Relaxed structures: Ti4Nb12GaB15

A second Ga atom was put on B sites at different distances from the first, in Ga-doped TiNb3B4. All runs used one cell of 32 atoms, in which the atoms and the lattice relaxed.

Ti4Nb12GaB15 (Fmm2), relaxed in r2SCAN:
{"group": "Fmm2", "cell": {"a": 6.614, "b": 12.689, "c": 17.559}, "sites": [["B", "4a", 0, 0, 0.8326], ["B", "8b", 0.25, 0.25, 0.0819], ["B", "8c", 0, 0.1245, 0.7755], ["B", "8c", 0, 0.1328, 0.27], ["B", "8c", 0, 0.2491, 0.3313], ["B", "8d", 0.247, 0, 0.0825], ["B", "16e", 0.2491, 0.1253, 0.0236], ["Ga", "4a", 0, 0, 0.341], ["Nb", "4a", 0, 0, 0.4855], ["Nb", "4a", 0, 0, 0.9798], ["Nb", "8b", 0.25, 0.25, 0.2306], ["Nb", "8c", 0, 0.1252, 0.6259], ["Nb", "8c", 0, 0.1253, 0.1254], ["Nb", "8c", 0, 0.2493, 0.4797], ["Nb", "8d", 0.2449, 0, 0.7293], ["Ti", "16e", 0.2375, 0.1302, 0.8771]]}

Ti4Nb12GaB15 (Fmm2), relaxed in PBEsol:
{"group": "Fmm2", "cell": {"a": 6.57, "b": 12.63, "c": 17.446}, "sites": [["B", "4a", 0, 0, 0.8328], ["B", "8b", 0.25, 0.25, 0.082], ["B", "8c", 0, 0.1246, 0.7754], ["B", "8c", 0, 0.1326, 0.2697], ["B", "8c", 0, 0.2489, 0.3316], ["B", "8d", 0.247, 0, 0.0827], ["B", "16e", 0.249, 0.1253, 0.0234], ["Ga", "4a", 0, 0, 0.3413], ["Nb", "4a", 0, 0, 0.4857], ["Nb", "4a", 0, 0, 0.9797], ["Nb", "8b", 0.25, 0.25, 0.2305], ["Nb", "8c", 0, 0.1252, 0.6259], ["Nb", "8c", 0, 0.1253, 0.1255], ["Nb", "8c", 0, 0.2492, 0.4796], ["Nb", "8d", 0.2449, 0, 0.7292], ["Ti", "16e", 0.2375, 0.1303, 0.8771]]}

Ti4Nb12GaB15 (Fmm2), relaxed in r2SCAN+rVV10:
{"group": "Fmm2", "cell": {"a": 6.602, "b": 12.672, "c": 17.528}, "sites": [["B", "4a", 0, 0, 0.6673], ["B", "8b", 0.25, 0.25, 0.418], ["B", "8c", 0, 0.1245, 0.7245], ["B", "8c", 0, 0.1327, 0.23], ["B", "8c", 0, 0.249, 0.1685], ["B", "8d", 0.247, 0, 0.4174], ["B", "16e", 0.2491, 0.1253, 0.4765], ["Ga", "4a", 0, 0, 0.159], ["Nb", "4a", 0, 0, 0.0146], ["Nb", "4a", 0, 0, 0.5203], ["Nb", "8b", 0.25, 0.25, 0.2695], ["Nb", "8c", 0, 0.1252, 0.8741], ["Nb", "8c", 0, 0.1253, 0.3745], ["Nb", "8c", 0, 0.2493, 0.0204], ["Nb", "8d", 0.245, 0, 0.7707], ["Ti", "16e", 0.2377, 0.1302, 0.6229]]}

Ti2Nb6GaB7 (Cm), close pair, relaxed in r2SCAN:
{"group": "Cm", "cell": {"a": 12.853, "b": 6.674, "c": 10.926, "beta": 126.01}, "sites": [["B", "2a", 0.0973, 0, 0.1957], ["B", "2a", 0.0977, 0.5, 0.2088], ["B", "2a", 0.168, 0, 0.0852], ["B", "2a", 0.3491, 0, 0.1992], ["B", "2a", 0.4197, 0, 0.0878], ["B", "2a", 0.422, 0.5, 0.076], ["B", "4b", 0.1027, 0.2516, 0.7045], ["B", "4b", 0.1687, 0.2507, 0.5869], ["B", "4b", 0.3515, 0.2509, 0.7038], ["B", "4b", 0.4172, 0.2524, 0.585], ["Ga", "2a", 0.1475, 0.5, 0.0595], ["Ga", "2a", 0.3632, 0.5, 0.2163], ["Nb", "2a", 0.0055, 0, 0.5101], ["Nb", "2a", 0.0131, 0.5, 0.7765], ["Nb", "2a", 0.0198, 0, 0.7898], ["Nb", "2a", 0.249, 0, 0.4995], ["Nb", "2a", 0.2505, 0.5, 0.5007], ["Nb", "2a", 0.2697, 0.5, 0.7901], ["Nb", "2a", 0.2709, 0, 0.7902], ["Nb", "2a", 0.5, 0, 0.4994], ["Nb", "4b", 0.0259, 0.2615, 0.2925], ["Nb", "4b", 0.2671, 0.2369, 0.2931], ["Ti", "4b", 0.251, 0.2336, 0.9924], ["Ti", "4b", 0.4913, 0.2639, 0.9934]]}

Ti2Nb6GaB7 (Cm), close pair, relaxed in PBEsol:
{"group": "Cm", "cell": {"a": 12.79, "b": 6.63, "c": 10.862, "beta": 126.05}, "sites": [["B", "2a", 0.0787, 0.5, 0.9247], ["B", "2a", 0.0804, 0, 0.9128], ["B", "2a", 0.1507, 0, 0.8006], ["B", "2a", 0.3323, 0, 0.9153], ["B", "2a", 0.4016, 0.5, 0.7905], ["B", "2a", 0.4028, 0, 0.804], ["B", "4b", 0.0829, 0.2524, 0.4153], ["B", "4b", 0.1483, 0.251, 0.2959], ["B", "4b", 0.3314, 0.2508, 0.4133], ["B", "4b", 0.3971, 0.2513, 0.2951], ["Ga", "2a", 0.1367, 0.5, 0.7833], ["Ga", "2a", 0.3528, 0.5, 0.9411], ["Nb", "2a", 0.0001, 0, 0.5007], ["Nb", "2a", 0.2288, 0, 0.2096], ["Nb", "2a", 0.2303, 0.5, 0.2098], ["Nb", "2a", 0.2494, 0.5, 0.4993], ["Nb", "2a", 0.2511, 0, 0.5005], ["Nb", "2a", 0.4801, 0, 0.21], ["Nb", "2a", 0.4871, 0.5, 0.2239], ["Nb", "2a", 0.4945, 0, 0.4899], ["Nb", "4b", 0.233, 0.2367, 0.7067], ["Nb", "4b", 0.4739, 0.2617, 0.7074], ["Ti", "4b", 0.0088, 0.2639, 0.0066], ["Ti", "4b", 0.2489, 0.2337, 0.0077]]}

Ti2Nb6GaB7 (Cm), close pair, relaxed in r2SCAN+rVV10:
{"group": "Cm", "cell": {"a": 12.835, "b": 6.661, "c": 10.908, "beta": 126.02}, "sites": [["B", "2a", 0.0782, 0.5, 0.9243], ["B", "2a", 0.0804, 0, 0.9126], ["B", "2a", 0.1508, 0, 0.8006], ["B", "2a", 0.3322, 0, 0.9152], ["B", "2a", 0.4022, 0.5, 0.7911], ["B", "2a", 0.4027, 0, 0.8041], ["B", "4b", 0.0828, 0.2524, 0.4152], ["B", "4b", 0.1483, 0.2509, 0.2959], ["B", "4b", 0.3314, 0.2508, 0.4133], ["B", "4b", 0.3971, 0.2515, 0.2952], ["Ga", "2a", 0.1369, 0.5, 0.7838], ["Ga", "2a", 0.3525, 0.5, 0.9405], ["Nb", "2a", 0.0001, 0, 0.5007], ["Nb", "2a", 0.229, 0, 0.2096], ["Nb", "2a", 0.2302, 0.5, 0.2097], ["Nb", "2a", 0.2495, 0.5, 0.4994], ["Nb", "2a", 0.251, 0, 0.5005], ["Nb", "2a", 0.4801, 0, 0.21], ["Nb", "2a", 0.4869, 0.5, 0.2234], ["Nb", "2a", 0.4946, 0, 0.4901], ["Nb", "4b", 0.2329, 0.237, 0.7068], ["Nb", "4b", 0.474, 0.2613, 0.7074], ["Ti", "4b", 0.0087, 0.2637, 0.0067], ["Ti", "4b", 0.249, 0.2338, 0.0077]]}

Ti2Nb6GaB7 (Fmm2), middle pair, relaxed in r2SCAN:
{"group": "Fmm2", "cell": {"a": 6.675, "b": 12.78, "c": 17.743}, "sites": [["B", "4a", 0, 0, 0.1322], ["B", "4a", 0, 0, 0.6498], ["B", "8b", 0.25, 0.25, 0.3994], ["B", "8c", 0, 0.1265, 0.7055], ["B", "8c", 0, 0.2428, 0.646], ["B", "8d", 0.2496, 0, 0.8992], ["B", "16e", 0.2478, 0.1251, 0.9578], ["Ga", "8c", 0, 0.1182, 0.2141], ["Nb", "4a", 0, 0, 0.5007], ["Nb", "4a", 0, 0, 0.9985], ["Nb", "8c", 0, 0.1248, 0.3603], ["Nb", "8c", 0, 0.126, 0.8559], ["Nb", "8c", 0, 0.2499, 0.5008], ["Nb", "16e", 0.2449, 0.1249, 0.6033], ["Ti", "8b", 0.25, 0.25, 0.2538], ["Ti", "8d", 0.2202, 0, 0.7552]]}

Ti2Nb6GaB7 (Fmm2), middle pair, relaxed in PBEsol:
{"group": "Fmm2", "cell": {"a": 6.63, "b": 12.717, "c": 17.631}, "sites": [["B", "4a", 0, 0, 0.1318], ["B", "4a", 0, 0, 0.6498], ["B", "8b", 0.25, 0.25, 0.3992], ["B", "8c", 0, 0.1266, 0.7058], ["B", "8c", 0, 0.2431, 0.6458], ["B", "8d", 0.2494, 0, 0.8991], ["B", "16e", 0.2478, 0.1251, 0.9579], ["Ga", "8c", 0, 0.1179, 0.2144], ["Nb", "4a", 0, 0, 0.5007], ["Nb", "4a", 0, 0, 0.9984], ["Nb", "8c", 0, 0.1247, 0.3604], ["Nb", "8c", 0, 0.1261, 0.8558], ["Nb", "8c", 0, 0.2499, 0.5008], ["Nb", "16e", 0.245, 0.1249, 0.6032], ["Ti", "8b", 0.25, 0.25, 0.2538], ["Ti", "8d", 0.2198, 0, 0.7553]]}

Ti2Nb6GaB7 (Fmm2), middle pair, relaxed in r2SCAN+rVV10:
{"group": "Fmm2", "cell": {"a": 6.662, "b": 12.763, "c": 17.709}, "sites": [["B", "4a", 0, 0, 0.1323], ["B", "4a", 0, 0, 0.6498], ["B", "8b", 0.25, 0.25, 0.3992], ["B", "8c", 0, 0.1265, 0.7058], ["B", "8c", 0, 0.2429, 0.646], ["B", "8d", 0.2495, 0, 0.8991], ["B", "16e", 0.2478, 0.1251, 0.9579], ["Ga", "8c", 0, 0.1182, 0.2142], ["Nb", "4a", 0, 0, 0.5007], ["Nb", "4a", 0, 0, 0.9985], ["Nb", "8c", 0, 0.1248, 0.3602], ["Nb", "8c", 0, 0.126, 0.8558], ["Nb", "8c", 0, 0.2499, 0.5008], ["Nb", "16e", 0.245, 0.1249, 0.6032], ["Ti", "8b", 0.25, 0.25, 0.2538], ["Ti", "8d", 0.2205, 0, 0.7552]]}

Ti2Nb6GaB7 (Cm), far pair, relaxed in r2SCAN:
{"group": "Cm", "cell": {"a": 12.862, "b": 6.657, "c": 10.922, "beta": 125.98}, "sites": [["B", "2a", 0.0803, 0, 0.9125], ["B", "2a", 0.098, 0.5, 0.9249], ["B", "2a", 0.1372, 0.5, 0.7915], ["B", "2a", 0.1526, 0, 0.8036], ["B", "2a", 0.327, 0, 0.9255], ["B", "2a", 0.403, 0.5, 0.7898], ["B", "4b", 0.082, 0.2535, 0.4144], ["B", "4b", 0.1484, 0.2532, 0.2959], ["B", "4b", 0.332, 0.2506, 0.4136], ["B", "4b", 0.3977, 0.2493, 0.2957], ["Ga", "2a", 0.3406, 0.5, 0.9311], ["Ga", "2a", 0.3959, 0, 0.7932], ["Nb", "2a", 0.0001, 0, 0.5], ["Nb", "2a", 0.2299, 0, 0.2102], ["Nb", "2a", 0.2311, 0.5, 0.2101], ["Nb", "2a", 0.2464, 0, 0.4926], ["Nb", "2a", 0.2502, 0.5, 0.4997], ["Nb", "2a", 0.4799, 0, 0.2101], ["Nb", "2a", 0.4856, 0.5, 0.2208], ["Nb", "2a", 0.4989, 0, 0.4992], ["Nb", "4b", 0.2215, 0.2551, 0.7038], ["Nb", "4b", 0.4833, 0.2598, 0.7079], ["Ti", "4b", 0.012, 0.254, 0.0114], ["Ti", "4b", 0.2478, 0.2381, 0.0059]]}

Ti2Nb6GaB7 (Cm), far pair, relaxed in PBEsol:
{"group": "Cm", "cell": {"a": 12.8, "b": 6.613, "c": 10.858, "beta": 126.01}, "sites": [["B", "2a", 0.0805, 0, 0.9131], ["B", "2a", 0.0983, 0.5, 0.9254], ["B", "2a", 0.1369, 0.5, 0.7908], ["B", "2a", 0.1524, 0, 0.8033], ["B", "2a", 0.3274, 0, 0.9261], ["B", "2a", 0.4024, 0.5, 0.7892], ["B", "4b", 0.0822, 0.2536, 0.4146], ["B", "4b", 0.1482, 0.2533, 0.2956], ["B", "4b", 0.3321, 0.2506, 0.4137], ["B", "4b", 0.3975, 0.2491, 0.2954], ["Ga", "2a", 0.3409, 0.5, 0.9316], ["Ga", "2a", 0.3959, 0, 0.793], ["Nb", "2a", 0.0002, 0, 0.5], ["Nb", "2a", 0.2298, 0, 0.2101], ["Nb", "2a", 0.2312, 0.5, 0.2101], ["Nb", "2a", 0.2464, 0, 0.4926], ["Nb", "2a", 0.2502, 0.5, 0.4998], ["Nb", "2a", 0.4798, 0, 0.21], ["Nb", "2a", 0.4858, 0.5, 0.2211], ["Nb", "2a", 0.4988, 0, 0.4991], ["Nb", "4b", 0.2213, 0.2551, 0.7037], ["Nb", "4b", 0.4834, 0.2599, 0.7078], ["Ti", "4b", 0.0122, 0.2541, 0.0115], ["Ti", "4b", 0.2477, 0.2383, 0.006]]}

Ti2Nb6GaB7 (Cm), far pair, relaxed in r2SCAN+rVV10:
{"group": "Cm", "cell": {"a": 12.842, "b": 6.645, "c": 10.904, "beta": 125.98}, "sites": [["B", "2a", 0.0805, 0, 0.9129], ["B", "2a", 0.098, 0.5, 0.9251], ["B", "2a", 0.1372, 0.5, 0.7914], ["B", "2a", 0.1525, 0, 0.8034], ["B", "2a", 0.3272, 0, 0.9257], ["B", "2a", 0.4029, 0.5, 0.7898], ["B", "4b", 0.0821, 0.2535, 0.4145], ["B", "4b", 0.1483, 0.2532, 0.2957], ["B", "4b", 0.3321, 0.2506, 0.4137], ["B", "4b", 0.3976, 0.2492, 0.2954], ["Ga", "2a", 0.3406, 0.5, 0.9311], ["Ga", "2a", 0.396, 0, 0.7932], ["Nb", "2a", 0.0002, 0, 0.5001], ["Nb", "2a", 0.2298, 0, 0.21], ["Nb", "2a", 0.2311, 0.5, 0.21], ["Nb", "2a", 0.2465, 0, 0.4927], ["Nb", "2a", 0.2502, 0.5, 0.4998], ["Nb", "2a", 0.4798, 0, 0.2099], ["Nb", "2a", 0.4855, 0.5, 0.2207], ["Nb", "2a", 0.4989, 0, 0.4993], ["Nb", "4b", 0.2215, 0.255, 0.7038], ["Nb", "4b", 0.4832, 0.2597, 0.7078], ["Ti", "4b", 0.012, 0.2539, 0.0114], ["Ti", "4b", 0.2479, 0.2383, 0.006]]}
